Relaxed point defects in ZrO2 (Pca21)

Each is one defect in a periodic cell, named by the atoms that it adds and removes. Nearby atoms may have rearranged, and its site needn't be the most stable one. Unless it was free, the lattice is the bulk crystal's, which may come from another functional.

O in place of one Zr atom (O65Zr31, charge -6), loosely relaxed in r2SCAN:
96
Lattice="10.5737 0 0 5.2868 -10.1458 0 5.2868 0 -10.1966" pbc="T T T"
Zr 15.971 -8.92 -10.186
Zr 16.041 -3.89 -10.187
O 10.092 -6.707 -10.056
Zr 18.68 -6.185 -10.082
Zr 13.286 -1.262 -10.104
O 14.618 -9.951 -8.965
O 19.763 -10.017 -8.948
O 11.99 -5.259 -8.924
O 17.233 -5.253 -8.886
O 14.613 -4.893 -8.932
O 9.242 -4.661 -8.864
O 6.749 -0.253 -8.864
O 11.897 -0.194 -8.941
O 13.866 -7.3 -8.472
O 16.527 -7.964 -8.351
O 11.309 -2.863 -8.438
O 5.967 -2.879 -8.331
O 13.94 -2.26 -8.305
O 8.618 -2.133 -8.307
O 8.488 -7.136 -8.145
O 11.234 -8.048 -7.774
Zr 5.122 -1.066 -7.757
Zr 12.998 -8.989 -7.667
Zr 18.374 -8.994 -7.729
Zr 10.357 -6.304 -7.716
Zr 15.662 -6.246 -7.662
Zr 10.384 -1.197 -7.706
Zr 13.013 -3.921 -7.624
Zr 7.733 -3.838 -7.604
O 14.46 -9.953 -6.431
O 9.191 -9.924 -6.39
O 6.448 -5.257 -6.382
O 11.738 -5.235 -6.371
O 14.411 -4.925 -6.408
O 11.839 -0.211 -6.434
O 9.099 -4.887 -6.328
O 6.524 -0.208 -6.338
O 7.281 -8.002 -5.891
O 15.172 -7.259 -5.879
O 9.908 -2.193 -5.899
O 12.519 -2.878 -5.793
O 7.226 -2.839 -5.824
O 4.596 -2.165 -5.81
O 9.903 -7.186 -5.682
O 12.666 -8.004 -5.619
Zr 16.084 -8.955 -5.171
Zr 10.83 -8.888 -5.124
Zr 8.07 -6.313 -5.064
Zr 5.456 -3.882 -5.058
Zr 10.7 -3.861 -5.059
Zr 13.436 -1.175 -5.122
Zr 8.124 -1.148 -5.099
Zr 13.461 -6.23 -4.994
O 14.705 -9.96 -3.919
O 6.856 -5.073 -3.926
O 14.515 -4.639 -3.92
O 12.01 -0.135 -3.905
O 9.409 -9.912 -3.846
O 12 -5.242 -3.805
O 9.423 -4.929 -3.801
O 6.768 -0.187 -3.793
O 6.203 -7.793 -3.554
O 8.754 -2.34 -3.491
O 8.736 -7.286 -3.265
O 6.007 -2.811 -3.254
O 11.389 -7.932 -3.22
O 14.033 -7.141 -3.203
O 11.3 -2.837 -3.219
O 3.337 -2.084 -3.233
Zr 7.744 -8.995 -2.584
Zr 10.459 -6.266 -2.574
Zr 7.792 -3.864 -2.593
Zr 13.093 -3.867 -2.556
Zr 5.149 -1.115 -2.546
Zr 13.212 -8.96 -2.428
Zr 10.403 -1.066 -2.426
Zr 5.209 -6.953 -1.916
O 8.574 -0.595 -1.657
O 15.174 -8.777 -1.64
O 1.451 -0.41 -1.408
O 9.148 -9.869 -1.262
O 6.553 -5.269 -1.334
O 11.808 -5.266 -1.265
O 3.865 -4.965 -1.327
O 9.172 -4.845 -1.282
O 6.344 -0.062 -1.233
O 7.15 -7.765 -1.019
O 9.889 -7.203 -0.711
O 7.196 -2.945 -0.728
O 4.577 -2.211 -0.733
O 12.636 -7.94 -0.606
O 2.01 -2.98 -0.615
O 9.961 -2.183 -0.588
Zr 8.066 -6.228 -0.078
Zr 5.401 -4.013 -0.073
Zr 2.771 -1.15 -0.028

O in place of one Zr atom (O65Zr31, charge -1, atomic moments summing to 0.9 μB), loosely relaxed in r2SCAN:
96
Lattice="10.5737 0 0 5.2868 -10.1458 0 5.2868 0 -10.1966" pbc="T T T"
Zr 13.43 -6.132 -10.153
Zr 16.023 -3.843 -10.19
Zr 18.568 -6.237 -10.116
O 14.624 -9.954 -8.973
O 11.922 -0.206 -8.973
O 19.779 -9.986 -8.927
O 11.963 -5.295 -8.894
O 17.253 -5.258 -8.898
O 9.324 -4.867 -8.933
O 14.623 -4.892 -8.917
O 6.751 -0.241 -8.885
O 16.571 -7.941 -8.399
O 13.904 -7.261 -8.381
O 8.636 -7.223 -8.354
O 5.986 -2.877 -8.364
O 11.269 -2.906 -8.39
O 8.65 -2.192 -8.362
O 13.932 -2.233 -8.394
O 11.247 -7.992 -7.854
Zr 5.123 -1.063 -7.775
Zr 13.006 -8.987 -7.675
Zr 18.369 -9.001 -7.738
Zr 10.397 -1.18 -7.703
Zr 15.684 -6.277 -7.623
Zr 10.382 -6.237 -7.575
Zr 7.76 -3.853 -7.647
Zr 13.04 -3.862 -7.632
O 9.19 -9.909 -6.395
O 14.469 -9.949 -6.423
O 6.484 -5.25 -6.369
O 9.128 -4.875 -6.355
O 14.419 -4.881 -6.374
O 6.534 -0.223 -6.367
O 11.832 -0.198 -6.445
O 11.787 -5.257 -6.312
O 4.58 -2.164 -5.868
O 7.235 -7.958 -5.84
O 15.172 -7.231 -5.796
O 7.237 -2.89 -5.808
O 12.501 -2.882 -5.822
O 9.885 -2.179 -5.842
O 9.87 -7.19 -5.663
O 12.607 -8.019 -5.632
Zr 16.037 -8.979 -5.17
Zr 13.411 -1.181 -5.17
Zr 10.77 -8.944 -5.149
Zr 8.073 -6.274 -5.086
Zr 13.372 -6.241 -5.067
Zr 10.72 -3.86 -5.052
Zr 5.439 -3.836 -5.148
Zr 8.108 -1.163 -5.128
O 9.334 -9.954 -3.856
O 14.642 -9.932 -3.889
O 11.977 -0.184 -3.934
O 12.007 -5.258 -3.778
O 6.702 -5.232 -3.829
O 9.345 -4.894 -3.803
O 14.647 -4.851 -3.838
O 6.697 -0.206 -3.838
O 6.004 -7.966 -3.294
O 5.984 -2.878 -3.285
O 3.337 -2.195 -3.312
O 8.654 -2.212 -3.335
O 11.242 -7.97 -3.226
O 8.567 -7.25 -3.188
O 13.964 -7.231 -3.194
O 11.285 -2.891 -3.23
Zr 5.189 -6.206 -2.672
Zr 7.74 -9.073 -2.636
Zr 13.056 -8.972 -2.59
Zr 10.376 -6.273 -2.553
Zr 7.771 -3.838 -2.557
Zr 5.116 -1.178 -2.577
Zr 13.05 -3.881 -2.518
Zr 10.405 -1.112 -2.516
O 14.303 -10.087 -1.422
O 1.393 -0.354 -1.431
O 9.157 -9.907 -1.295
O 6.516 -5.289 -1.268
O 3.874 -5.075 -1.271
O 9.15 -4.833 -1.258
O 6.45 -0.167 -1.295
O 11.746 -5.286 -1.239
O 4.541 -2.227 -0.782
O 12.557 -7.955 -0.703
O 4.851 -7.389 -0.703
O 9.755 -7.271 -0.715
O 1.981 -2.969 -0.665
O 7.204 -2.888 -0.737
O 9.884 -2.18 -0.726
O 7.043 -7.974 -0.63
O 5.735 -8.244 -0.175
Zr 10.718 -8.97 -0.032
Zr 5.43 -3.883 -0.013
Zr 2.745 -1.128 -0.03
Zr 8.106 -1.129 -0.025

O in place of one Zr atom (O65Zr31, charge -3, atomic moments summing to 0.9 μB), loosely relaxed in r2SCAN:
96
Lattice="10.5737 0 0 5.2868 -10.1458 0 5.2868 0 -10.1966" pbc="T T T"
Zr 18.608 -6.235 -10.158
Zr 16.004 -3.882 -10.178
O 14.621 -9.959 -8.966
O 11.917 -0.221 -8.962
O 19.766 -10.04 -8.891
O 11.965 -5.307 -8.912
O 17.258 -5.279 -8.898
O 9.314 -4.853 -8.933
O 14.64 -4.912 -8.905
O 6.747 -0.284 -8.853
O 16.566 -7.97 -8.369
O 13.909 -7.28 -8.358
O 11.282 -2.906 -8.378
O 13.948 -2.282 -8.398
O 8.618 -7.222 -8.335
O 5.983 -2.901 -8.343
O 8.661 -2.203 -8.349
O 11.253 -8.007 -7.823
Zr 12.983 -8.995 -7.68
Zr 18.373 -9 -7.736
Zr 7.76 -3.875 -7.657
Zr 13.05 -3.911 -7.652
Zr 10.393 -1.181 -7.698
Zr 5.118 -1.093 -7.749
Zr 10.388 -6.273 -7.611
Zr 15.682 -6.279 -7.643
O 14.463 -9.955 -6.422
O 9.183 -9.914 -6.373
O 6.49 -5.251 -6.368
O 9.141 -4.875 -6.362
O 14.429 -4.884 -6.367
O 11.835 -0.202 -6.433
O 11.796 -5.275 -6.33
O 6.522 -0.225 -6.344
O 7.251 -7.956 -5.858
O 15.176 -7.232 -5.799
O 7.241 -2.884 -5.811
O 12.519 -2.882 -5.816
O 4.58 -2.164 -5.846
O 9.892 -2.179 -5.834
O 9.886 -7.182 -5.681
O 12.628 -8.044 -5.59
Zr 16.057 -8.973 -5.165
Zr 10.761 -8.938 -5.135
Zr 8.088 -6.274 -5.083
Zr 13.386 -6.26 -5.066
Zr 10.742 -3.869 -5.075
Zr 5.449 -3.84 -5.134
Zr 8.113 -1.162 -5.12
Zr 13.398 -1.156 -5.124
O 14.651 -9.916 -3.879
O 11.972 -0.152 -3.899
O 9.359 -9.952 -3.843
O 12.015 -5.252 -3.788
O 6.728 -5.218 -3.828
O 9.363 -4.869 -3.812
O 14.658 -4.856 -3.833
O 6.71 -0.205 -3.822
O 6.014 -7.901 -3.363
O 8.638 -7.245 -3.256
O 5.985 -2.867 -3.284
O 3.338 -2.182 -3.292
O 8.656 -2.209 -3.34
O 11.262 -7.973 -3.216
O 13.954 -7.222 -3.189
O 11.281 -2.877 -3.247
Zr 13.06 -8.973 -2.579
Zr 10.396 -6.262 -2.553
Zr 5.17 -6.209 -2.623
Zr 7.78 -3.85 -2.552
Zr 5.115 -1.153 -2.565
Zr 7.707 -8.956 -2.497
Zr 13.046 -3.862 -2.514
Zr 10.418 -1.116 -2.51
O 1.397 -0.391 -1.407
O 8.965 -0.03 -1.442
O 9.189 -9.917 -1.288
O 11.779 -5.263 -1.257
O 6.488 -5.227 -1.287
O 3.857 -4.934 -1.276
O 9.132 -4.877 -1.272
O 6.447 -0.163 -1.285
O 7.384 -7.894 -0.807
O 4.551 -2.204 -0.753
O 12.602 -7.985 -0.685
O 9.958 -7.201 -0.681
O 4.674 -7.085 -0.663
O 7.205 -2.878 -0.733
O 9.882 -2.22 -0.725
O 1.969 -2.96 -0.647
O 5.076 -8.39 -0.521
Zr 10.719 -8.961 -0.028
Zr 8.082 -6.278 -0.012
Zr 5.425 -3.885 -0.013
Zr 8.094 -1.157 -0.003
Zr 2.748 -1.126 -0.028

O in place of one Zr atom (O65Zr31, charge -5, atomic moments summing to 0.9 μB), loosely relaxed in r2SCAN:
96
Lattice="10.5737 0 0 5.2868 -10.1458 0 5.2868 0 -10.1966" pbc="T T T"
Zr 16.043 -3.885 -10.188
Zr 18.671 -6.227 -10.122
Zr 13.314 -1.238 -10.098
O 14.632 -9.962 -8.964
O 19.785 -10.016 -8.901
O 11.961 -5.289 -8.914
O 17.24 -5.267 -8.886
O 14.616 -4.89 -8.923
O 9.283 -4.759 -8.891
O 11.914 -0.201 -8.934
O 6.763 -0.258 -8.842
O 13.878 -7.297 -8.454
O 16.545 -7.97 -8.368
O 11.31 -2.874 -8.413
O 5.978 -2.882 -8.335
O 13.943 -2.262 -8.31
O 8.648 -2.182 -8.314
O 8.516 -7.145 -8.153
O 11.247 -8.027 -7.783
Zr 12.996 -8.981 -7.657
Zr 18.384 -8.989 -7.714
Zr 10.365 -6.293 -7.657
Zr 15.673 -6.262 -7.667
Zr 10.385 -1.191 -7.694
Zr 5.128 -1.079 -7.728
Zr 7.739 -3.871 -7.624
Zr 13.027 -3.933 -7.629
O 14.455 -9.967 -6.442
O 9.187 -9.923 -6.364
O 6.467 -5.274 -6.37
O 14.432 -4.917 -6.399
O 11.839 -0.215 -6.431
O 11.776 -5.254 -6.348
O 9.124 -4.877 -6.338
O 6.52 -0.21 -6.324
O 7.264 -7.991 -5.867
O 15.152 -7.269 -5.882
O 9.899 -2.184 -5.855
O 7.234 -2.877 -5.815
O 12.523 -2.885 -5.804
O 4.595 -2.168 -5.796
O 9.903 -7.17 -5.674
O 12.653 -8.017 -5.569
Zr 16.064 -8.973 -5.203
Zr 10.798 -8.895 -5.115
Zr 8.063 -6.289 -5.069
Zr 5.447 -3.894 -5.056
Zr 10.725 -3.862 -5.055
Zr 8.104 -1.165 -5.109
Zr 13.426 -1.179 -5.107
Zr 13.449 -6.22 -5.002
O 14.644 -9.967 -3.955
O 6.811 -5.121 -3.873
O 14.517 -4.674 -3.899
O 11.974 -0.139 -3.898
O 9.38 -9.919 -3.837
O 11.98 -5.256 -3.798
O 9.39 -4.892 -3.803
O 6.745 -0.183 -3.794
O 6.128 -7.807 -3.552
O 8.698 -2.247 -3.378
O 8.697 -7.282 -3.28
O 5.995 -2.818 -3.258
O 11.337 -7.954 -3.198
O 13.995 -7.118 -3.151
O 11.296 -2.845 -3.236
O 3.325 -2.103 -3.231
Zr 7.706 -8.989 -2.557
Zr 10.418 -6.262 -2.566
Zr 7.785 -3.849 -2.582
Zr 5.131 -1.116 -2.554
Zr 13.17 -8.942 -2.54
Zr 13.075 -3.877 -2.546
Zr 10.406 -1.046 -2.451
O 15.478 -8.822 -1.988
Zr 5.253 -6.727 -1.975
O 8.764 -0.276 -1.458
O 1.469 -0.449 -1.399
O 9.15 -9.853 -1.264
O 11.801 -5.275 -1.267
O 6.531 -5.199 -1.277
O 3.89 -4.936 -1.303
O 9.154 -4.861 -1.28
O 6.378 -0.138 -1.245
O 7.15 -7.696 -1.046
O 12.625 -7.982 -0.663
O 9.892 -7.211 -0.699
O 7.206 -2.899 -0.728
O 4.571 -2.18 -0.724
O 2.013 -2.992 -0.605
O 9.925 -2.212 -0.649
O 4.681 -6.975 -0.092
Zr 10.716 -8.944 -0.02
Zr 8.078 -6.228 -0.045
Zr 5.401 -3.911 -0.038
Zr 2.773 -1.148 -0.01

O in place of one Zr atom (O65Zr31, charge -7, atomic moments summing to 0.7 μB), relaxed in r2SCAN:
96
Lattice="10.5737 0 0 5.2868 -10.1458 0 5.2868 0 -10.1966" pbc="T T T"
Zr 15.96 -8.923 -10.175
Zr 18.746 -6.238 -10.107
Zr 13.277 -1.256 -10.109
O 10.162 -6.663 -9.991
O 14.602 -9.954 -8.955
O 14.607 -4.878 -8.95
O 19.756 -10.014 -8.947
O 17.214 -5.266 -8.91
O 12.012 -5.234 -8.927
O 9.236 -4.653 -8.872
O 6.742 -0.259 -8.86
O 11.886 -0.212 -8.924
O 13.86 -7.294 -8.477
O 11.303 -2.858 -8.418
O 16.505 -7.986 -8.32
O 5.963 -2.882 -8.342
O 13.937 -2.241 -8.298
O 8.611 -2.139 -8.306
O 8.498 -7.149 -8.131
O 11.233 -8.046 -7.805
Zr 5.12 -1.067 -7.755
Zr 12.993 -8.985 -7.667
Zr 18.351 -8.994 -7.725
Zr 10.369 -6.296 -7.735
Zr 15.667 -6.238 -7.695
Zr 10.372 -1.194 -7.693
Zr 7.724 -3.856 -7.626
Zr 13.022 -3.909 -7.631
O 14.442 -9.958 -6.421
O 9.185 -9.92 -6.393
O 6.455 -5.261 -6.393
O 11.738 -5.223 -6.392
O 14.43 -4.908 -6.425
O 11.828 -0.207 -6.417
O 9.101 -4.884 -6.337
O 6.511 -0.204 -6.334
O 7.286 -8.001 -5.873
O 15.174 -7.26 -5.921
O 9.907 -2.194 -5.891
O 12.523 -2.877 -5.785
O 7.226 -2.836 -5.837
O 4.593 -2.159 -5.807
O 9.917 -7.189 -5.672
O 12.647 -8 -5.649
Zr 16.067 -8.938 -5.153
Zr 10.836 -8.895 -5.103
Zr 8.083 -6.31 -5.073
Zr 5.46 -3.879 -5.073
Zr 10.704 -3.869 -5.072
Zr 13.428 -1.164 -5.117
Zr 8.115 -1.143 -5.087
Zr 13.476 -6.242 -5.024
O 14.721 -9.986 -3.912
O 6.861 -5.069 -3.941
O 14.525 -4.645 -3.934
O 12.015 -0.138 -3.895
O 9.402 -9.91 -3.845
O 12.007 -5.247 -3.828
O 9.427 -4.93 -3.812
O 6.765 -0.181 -3.784
O 6.169 -7.807 -3.542
O 8.748 -2.349 -3.49
O 8.723 -7.279 -3.261
O 14.063 -7.192 -3.337
O 6.008 -2.809 -3.257
O 11.394 -7.928 -3.194
O 11.298 -2.85 -3.219
O 3.338 -2.09 -3.234
Zr 7.711 -8.972 -2.567
Zr 10.463 -6.258 -2.58
Zr 7.79 -3.872 -2.595
Zr 13.102 -3.879 -2.568
Zr 5.146 -1.107 -2.548
Zr 13.238 -8.909 -2.355
Zr 10.408 -1.086 -2.434
Zr 5.148 -6.897 -1.886
O 8.575 -0.602 -1.666
O 15.157 -8.77 -1.611
O 1.439 -0.413 -1.398
O 9.14 -9.865 -1.266
O 6.565 -5.255 -1.335
O 11.831 -5.279 -1.295
O 3.917 -4.907 -1.336
O 9.183 -4.844 -1.296
O 6.337 -0.098 -1.212
O 7.149 -7.77 -0.992
O 9.894 -7.194 -0.706
O 7.201 -2.942 -0.726
O 4.58 -2.195 -0.722
O 2.012 -2.978 -0.63
O 9.957 -2.19 -0.585
O 12.595 -8.044 -0.487
Zr 8.062 -6.227 -0.085
Zr 5.41 -3.996 -0.064
Zr 10.771 -3.909 -0.006
Zr 2.772 -1.151 -0.029

O in place of one Zr atom (O65Zr31, charge +1, atomic moments summing to 2.6 μB), loosely relaxed in r2SCAN:
96
Lattice="10.5737 0 0 5.2868 -10.1458 0 5.2868 0 -10.1966" pbc="T T T"
Zr 13.428 -6.127 -10.158
Zr 18.543 -6.243 -10.121
O 14.656 -9.973 -8.969
O 11.961 -0.179 -8.968
O 19.811 -10.081 -8.937
O 11.931 -5.33 -8.877
O 17.243 -5.271 -8.896
O 9.299 -4.877 -8.919
O 14.587 -4.848 -8.911
O 6.757 -0.21 -8.875
O 16.587 -7.91 -8.411
O 8.752 -7.314 -8.411
O 13.892 -7.272 -8.395
O 5.976 -2.899 -8.357
O 11.279 -2.905 -8.421
O 8.648 -2.189 -8.36
O 13.92 -2.093 -8.352
Zr 13.109 -9.04 -7.674
Zr 18.311 -8.965 -7.689
Zr 10.414 -1.198 -7.692
Zr 5.222 -1.132 -7.702
O 11.237 -8.078 -7.566
Zr 15.665 -6.257 -7.621
Zr 7.757 -3.855 -7.649
Zr 13.013 -3.844 -7.634
Zr 10.349 -6.168 -7.535
O 14.478 -9.955 -6.403
O 9.186 -9.909 -6.418
O 6.477 -5.253 -6.369
O 9.127 -4.876 -6.362
O 14.413 -4.857 -6.375
O 11.812 -0.179 -6.435
O 11.788 -5.209 -6.318
O 6.578 -0.248 -6.346
O 7.221 -7.948 -5.868
O 4.602 -2.152 -5.852
O 12.558 -7.953 -5.796
O 15.143 -7.232 -5.81
O 7.237 -2.897 -5.815
O 12.499 -2.852 -5.848
O 9.885 -2.183 -5.842
O 9.849 -7.155 -5.639
Zr 10.744 -8.945 -5.187
Zr 13.407 -1.161 -5.174
Zr 16.024 -8.973 -5.146
Zr 8.06 -6.269 -5.066
Zr 13.38 -6.179 -5.069
Zr 5.449 -3.836 -5.135
Zr 8.111 -1.186 -5.103
Zr 10.722 -3.834 -5.021
O 9.333 -9.936 -3.874
O 14.637 -9.936 -3.868
O 11.977 -0.178 -3.929
O 6.693 -5.23 -3.824
O 12.014 -5.233 -3.78
O 9.338 -4.89 -3.805
O 14.643 -4.842 -3.836
O 6.694 -0.181 -3.849
O 6.015 -7.96 -3.306
O 11.267 -7.949 -3.291
O 13.961 -7.249 -3.26
O 5.997 -2.874 -3.286
O 3.338 -2.186 -3.328
O 8.655 -2.211 -3.311
O 8.568 -7.249 -3.188
O 11.292 -2.878 -3.221
Zr 5.18 -6.213 -2.688
Zr 7.752 -9.075 -2.638
Zr 13.048 -8.973 -2.593
Zr 10.378 -6.281 -2.567
Zr 7.776 -3.856 -2.568
Zr 5.106 -1.177 -2.601
Zr 13.057 -3.863 -2.509
Zr 10.415 -1.109 -2.496
O 14.301 -10.076 -1.39
O 1.398 -0.35 -1.416
O 9.168 -9.915 -1.298
O 6.501 -5.324 -1.261
O 3.865 -5.108 -1.266
O 9.151 -4.841 -1.262
O 6.451 -0.195 -1.299
O 11.747 -5.291 -1.247
O 4.841 -7.46 -0.775
O 4.529 -2.259 -0.808
O 12.543 -7.951 -0.735
O 9.753 -7.273 -0.719
O 1.972 -2.968 -0.655
O 7.199 -2.931 -0.729
O 9.861 -2.197 -0.728
O 7.058 -7.979 -0.626
O 5.757 -8.172 -0.128
Zr 8.059 -1.178 -0.087
Zr 10.728 -8.971 -0.043
Zr 5.407 -3.912 -0.026
Zr 10.731 -3.862 -0.022
Zr 2.763 -1.137 -0.04

Zr in place of one O atom (O63Zr33, charge +2), loosely relaxed in r2SCAN:
96
Lattice="10.5737 0 0 5.2868 -10.1458 0 5.2868 0 -10.1966" pbc="T T T"
Zr 18.667 -6.261 -10.191
Zr 13.383 -1.21 -10.169
Zr 8.077 -1.146 -10.106
O 14.786 -10.003 -8.853
O 20.003 -10.001 -8.909
O 12.114 -9.713 -8.881
O 11.961 -5.316 -8.917
O 17.268 -5.254 -8.901
O 9.251 -4.782 -8.949
O 14.635 -4.84 -8.92
O 12.033 -0.21 -8.887
O 13.938 -7.253 -8.518
O 6.065 -2.768 -8.499
O 16.602 -7.896 -8.448
O 8.828 -7.355 -8.423
O 11.263 -2.959 -8.374
O 13.903 -2.214 -8.339
O 8.605 -2.107 -8.287
Zr 15.689 -6.22 -7.695
Zr 7.716 -3.844 -7.656
Zr 18.245 -8.952 -7.638
Zr 10.627 -8.72 -7.553
Zr 10.358 -5.937 -7.606
Zr 13.051 -3.91 -7.636
Zr 10.481 -1.268 -7.603
Zr 13.507 -8.906 -7.466
Zr 5.078 -1.32 -7.517
O 6.451 -5.255 -6.367
O 14.409 -4.953 -6.358
O 14.543 -10.09 -6.253
O 9.143 -9.915 -6.341
O 11.779 -5.168 -6.319
O 9.078 -4.836 -6.341
O 11.803 -0.185 -6.328
O 6.55 -0.137 -6.34
O 12.311 -7.825 -6.114
O 14.954 -7.495 -6.075
O 17.692 -7.907 -5.875
O 9.811 -7.29 -5.921
O 7.124 -2.847 -5.861
O 12.479 -2.835 -5.834
O 4.514 -2.237 -5.78
O 9.839 -2.245 -5.794
Zr 8.101 -6.289 -5.109
Zr 13.327 -6.281 -5.117
Zr 5.435 -3.934 -5.059
Zr 8.072 -1.233 -5.063
Zr 13.354 -1.191 -5.057
Zr 16.029 -8.981 -5.046
Zr 10.733 -3.86 -5.024
Zr 10.718 -8.993 -4.895
O 14.648 -9.992 -3.772
O 6.723 -5.274 -3.825
O 12.02 -5.273 -3.801
O 9.352 -4.923 -3.813
O 14.637 -4.931 -3.825
O 6.721 -0.194 -3.764
O 11.996 -0.198 -3.781
O 9.344 -10.029 -3.738
O 8.722 -7.359 -3.375
O 13.991 -7.35 -3.434
O 6.034 -7.95 -3.308
O 11.393 -7.897 -3.272
O 5.991 -2.9 -3.26
O 3.356 -2.229 -3.263
O 8.647 -2.238 -3.29
O 11.289 -2.909 -3.233
Zr 5.132 -6.266 -2.57
Zr 7.788 -8.973 -2.527
Zr 13.095 -8.967 -2.525
Zr 10.423 -6.244 -2.547
Zr 7.768 -3.908 -2.548
Zr 13.074 -3.897 -2.523
Zr 5.119 -1.234 -2.478
Zr 10.407 -1.221 -2.534
O 14.421 -10.011 -1.261
O 11.806 -5.273 -1.257
O 6.499 -5.243 -1.286
O 3.872 -4.904 -1.275
O 9.159 -4.89 -1.286
O 9.127 -9.953 -1.195
O 1.244 -0.268 -1.233
O 6.502 -0.193 -1.242
O 7.15 -7.878 -0.836
O 4.513 -7.27 -0.841
O 9.839 -7.291 -0.796
O 12.519 -7.957 -0.73
O 1.96 -2.873 -0.706
O 7.188 -2.871 -0.727
O 4.529 -2.177 -0.669
O 9.833 -2.226 -0.744
Zr 5.413 -8.97 -0.197
Zr 8.089 -6.25 -0.056
Zr 10.746 -8.962 -0.017
Zr 5.44 -3.888 -0.038
Zr 10.756 -3.881 -0.037

Zr in place of one O atom (O63Zr33, charge +4, atomic moments summing to 1.5 μB), loosely relaxed in r2SCAN:
96
Lattice="10.5737 0 0 5.2868 -10.1458 0 5.2868 0 -10.1966" pbc="T T T"
Zr 8.136 -1.19 -10.141
Zr 13.413 -1.223 -10.134
O 20.191 -10.071 -8.861
O 11.957 -5.338 -8.917
O 17.278 -5.254 -8.903
O 9.251 -4.799 -8.949
O 14.634 -4.803 -8.927
O 12.066 -0.202 -8.866
O 14.805 -10.009 -8.843
O 12.134 -9.44 -8.817
O 14.023 -7.212 -8.572
O 16.609 -7.868 -8.469
O 6.053 -2.785 -8.532
O 8.884 -7.429 -8.403
O 11.254 -2.965 -8.386
O 13.911 -2.207 -8.297
O 8.594 -2.109 -8.321
Zr 15.697 -6.174 -7.702
Zr 7.714 -3.839 -7.668
Zr 18.138 -8.938 -7.591
Zr 10.351 -5.894 -7.609
Zr 13.034 -3.909 -7.632
Zr 10.46 -1.291 -7.572
Zr 13.596 -8.814 -7.488
Zr 10.58 -8.713 -7.5
Zr 5.109 -1.477 -7.396
O 6.458 -5.227 -6.359
O 14.391 -4.967 -6.354
O 9.084 -9.903 -6.346
O 11.753 -5.15 -6.316
O 9.062 -4.84 -6.344
O 6.386 -0.118 -6.336
O 11.729 -0.144 -6.298
O 14.472 -10.089 -6.224
O 12.285 -7.822 -6.19
O 14.939 -7.506 -6.125
O 9.83 -7.29 -5.972
O 6.99 -2.745 -5.982
O 17.644 -7.873 -5.871
O 12.402 -2.789 -5.873
O 9.754 -2.277 -5.828
O 4.419 -2.299 -5.728
Zr 8.087 -6.281 -5.108
Zr 13.314 -6.298 -5.111
Zr 8.025 -1.228 -5.062
Zr 15.97 -8.953 -4.989
Zr 5.427 -3.967 -5.031
Zr 10.713 -3.843 -5.015
Zr 13.299 -1.189 -5.04
Zr 10.629 -8.912 -4.766
O 6.738 -5.28 -3.818
O 12.026 -5.264 -3.809
O 14.637 -4.959 -3.815
O 9.343 -4.949 -3.813
O 6.707 -0.148 -3.77
O 9.348 -10.073 -3.732
O 14.648 -10.022 -3.736
O 11.993 -0.184 -3.747
O 8.849 -7.475 -3.505
O 14.062 -7.409 -3.498
O 6.084 -7.933 -3.297
O 11.48 -7.847 -3.293
O 6.024 -2.894 -3.295
O 8.653 -2.252 -3.33
O 3.353 -2.235 -3.251
O 11.296 -2.906 -3.244
Zr 5.144 -6.273 -2.553
Zr 7.81 -8.971 -2.517
Zr 13.128 -8.984 -2.509
Zr 10.441 -6.228 -2.548
Zr 7.785 -3.897 -2.537
Zr 13.09 -3.906 -2.524
Zr 5.142 -1.253 -2.481
Zr 10.414 -1.238 -2.514
O 11.825 -5.294 -1.259
O 6.513 -5.235 -1.288
O 3.88 -4.925 -1.268
O 9.182 -4.899 -1.297
O 9.156 -9.967 -1.201
O 14.451 -10.004 -1.218
O 1.261 -0.264 -1.188
O 6.526 -0.208 -1.237
O 7.155 -7.859 -0.864
O 9.828 -7.324 -0.864
O 4.514 -7.298 -0.839
O 9.821 -2.248 -0.763
O 12.523 -7.962 -0.737
O 1.962 -2.882 -0.718
O 7.198 -2.865 -0.721
O 4.533 -2.201 -0.691
Zr 5.449 -8.978 -0.195
Zr 8.112 -6.238 -0.073
Zr 10.764 -3.892 -0.059
Zr 10.757 -8.972 -0.032
Zr 13.377 -6.277 0
Zr 5.456 -3.902 -0.04
